Relaxed structures: Rh(001) on CaCO3(10−14) (calcite structure)

The metal film is strained to fit the substrate, and the learned potential PET-MAD placed it. DFT then relaxed the substrate's upper half and the film's two nearest planes, with the rest of the film rigid.

The interface (6 C, 6 Ca, 18 O and 24 Rh atoms), relaxed in r2SCAN+rVV10:
54
Lattice="-2.6353 4.2417 0 -6.8274 -4.2417 0 0 0 26.6361" pbc="T T F"
O -5.65 0.371 5.501
O -1.394 1.133 5.5
O -8.759 -1.017 6.097
O -4.014 -1.039 6.095
C -7.999 -2.065 6.181
C -4.616 0.108 6.18
Ca -1.65 -1.008 6.256
Ca -7.685 1.088 6.257
O -6.969 -2.014 6.98
O -4.112 1.007 6.979
O -1.645 -0.264 8.45
O -7.016 0.762 8.451
C -4.042 -2.511 9.227
Ca -7.066 -1.451 9.227
O -4.721 -1.419 9.227
C -0.628 -0.39 9.227
Ca -3.653 0.67 9.227
O -2.585 2.759 9.227
O -7.127 -3.667 10.006
O -5.663 1.613 10.01
O -7.226 -0.522 11.371
O -2.909 0.314 11.534
O -5.64 -1.974 11.965
C -6.212 -0.835 12.08
O -3.608 2.348 12.14
Ca -3.294 -1.908 12.246
C -2.73 1.414 12.172
Ca -6.651 -4.067 12.256
O -1.62 1.612 12.814
O -5.721 0.052 12.893
Rh -5.904 -0.412 15.012
Rh -1.484 2.276 14.961
Rh -3.68 0.916 15.103
Rh -5.772 -3.328 15.337
Rh -1.217 -0.489 15.34
Rh -3.518 -1.89 15.373
Rh -7.57 -2.958 17.246
Rh -5.324 -1.539 17.245
Rh -8.878 -0.85 17.225
Rh -3.029 -0.131 17.284
Rh -6.629 0.572 17.263
Rh -4.34 1.993 17.283
Rh -5.783 -3.311 19.205
Rh -3.507 -1.898 19.205
Rh -7.101 -1.191 19.205
Rh -1.232 -0.484 19.205
Rh -4.825 0.223 19.205
Rh -2.549 1.637 19.205
Rh -7.58 -2.958 21.099
Rh -5.304 -1.544 21.099
Rh -8.897 -0.837 21.099
Rh -3.028 -0.13 21.099
Rh -6.622 0.577 21.099
Rh -4.346 1.991 21.099

The substrate's slab alone (6 C, 6 Ca and 18 O atoms), relaxed in r2SCAN+rVV10:
30
Lattice="-2.6353 4.2417 0 -6.8274 -4.2417 0 0 0 26.6361" pbc="T T F"
O -5.65 0.371 5.501
O -1.394 1.133 5.5
O -8.759 -1.017 6.097
O -4.014 -1.039 6.095
C -7.999 -2.065 6.181
C -4.616 0.108 6.18
Ca -1.65 -1.008 6.256
Ca -7.685 1.088 6.257
O -6.969 -2.014 6.98
O -4.112 1.007 6.979
O -1.645 -0.264 8.45
O -7.016 0.762 8.451
C -4.042 -2.511 9.227
Ca -7.066 -1.451 9.227
O -4.721 -1.419 9.227
C -0.628 -0.39 9.227
Ca -3.653 0.67 9.227
O -2.585 2.759 9.227
O -7.116 -3.663 10.001
O -5.658 1.604 10.001
O -7.158 -0.838 11.476
O -3.129 0.298 11.469
Ca -6.493 -4.03 12.189
Ca -5.7 2.315 12.195
O -5.411 -1.943 12.328
C -6.123 -0.854 12.271
C -2.69 1.23 12.269
O -3.35 2.351 12.325
O -5.832 0.162 12.967
O -1.657 1.036 12.972

The strained film alone (24 Rh atoms), relaxed in r2SCAN+rVV10:
24
Lattice="-2.6353 4.2417 0 -6.8274 -4.2417 0 0 0 26.6361" pbc="T T F"
Rh -8.244 -1.9 15.07
Rh -5.962 -0.48 15.071
Rh -3.686 0.926 15.068
Rh -5.782 -3.315 15.324
Rh -3.51 -1.898 15.322
Rh -1.23 -0.481 15.323
Rh -7.58 -2.957 17.265
Rh -5.304 -1.543 17.265
Rh -8.899 -0.837 17.266
Rh -3.028 -0.13 17.265
Rh -6.622 0.578 17.266
Rh -4.346 1.99 17.264
Rh -5.783 -3.311 19.205
Rh -3.507 -1.898 19.205
Rh -7.101 -1.191 19.205
Rh -1.232 -0.484 19.205
Rh -4.825 0.223 19.205
Rh -2.549 1.637 19.205
Rh -7.58 -2.958 21.099
Rh -5.304 -1.544 21.099
Rh -8.897 -0.837 21.099
Rh -3.028 -0.13 21.099
Rh -6.622 0.577 21.099
Rh -4.346 1.991 21.099

The substrate's slab alone (6 C, 6 Ca and 18 O atoms), relaxed in r2SCAN+rVV10:
30
Lattice="-2.6353 4.2417 0 -6.8274 -4.2417 0 0 0 26.6361" pbc="T T F"
O -5.65 0.371 5.501
O -1.394 1.133 5.5
O -8.759 -1.017 6.097
O -4.014 -1.039 6.095
C -7.999 -2.065 6.181
C -4.616 0.108 6.18
Ca -1.65 -1.008 6.256
Ca -7.685 1.088 6.257
O -6.969 -2.014 6.98
O -4.112 1.007 6.979
O -1.645 -0.264 8.45
O -7.016 0.762 8.451
C -4.042 -2.511 9.227
Ca -7.066 -1.451 9.227
O -4.721 -1.419 9.227
C -0.628 -0.39 9.227
Ca -3.653 0.67 9.227
O -2.585 2.759 9.227
O -7.118 -3.665 10.005
O -5.66 1.605 10.004
O -7.154 -0.883 11.474
O -3.176 0.324 11.468
Ca -6.451 -4.001 12.196
Ca -5.653 2.341 12.198
C -6.124 -0.843 12.272
C -2.683 1.222 12.274
O -5.372 -1.9 12.351
O -3.29 2.368 12.354
O -5.888 0.195 12.955
O -1.656 0.961 12.965

The strained film alone (24 Rh atoms), relaxed in r2SCAN+rVV10:
24
Lattice="-2.6353 4.2417 0 -6.8274 -4.2417 0 0 0 26.6361" pbc="T T F"
Rh -5.871 -0.83 14.923
Rh -3.596 0.584 14.923
Rh -7.189 1.291 14.923
Rh -1.32 1.998 14.923
Rh -4.913 2.705 14.923
Rh -2.637 4.119 14.923
Rh -6.354 -2.598 16.847
Rh -4.079 -1.184 16.847
Rh -7.672 -0.477 16.847
Rh -1.803 0.23 16.847
Rh -5.396 0.936 16.847
Rh -3.121 2.35 16.847
Rh -5.877 -0.831 18.801
Rh -3.601 0.583 18.801
Rh -7.195 1.29 18.801
Rh -1.325 1.997 18.801
Rh -4.919 2.703 18.801
Rh -2.643 4.117 18.801
Rh -6.356 -2.599 20.696
Rh -4.08 -1.185 20.696
Rh -7.674 -0.478 20.696
Rh -1.804 0.229 20.696
Rh -5.398 0.936 20.696
Rh -3.122 2.35 20.696
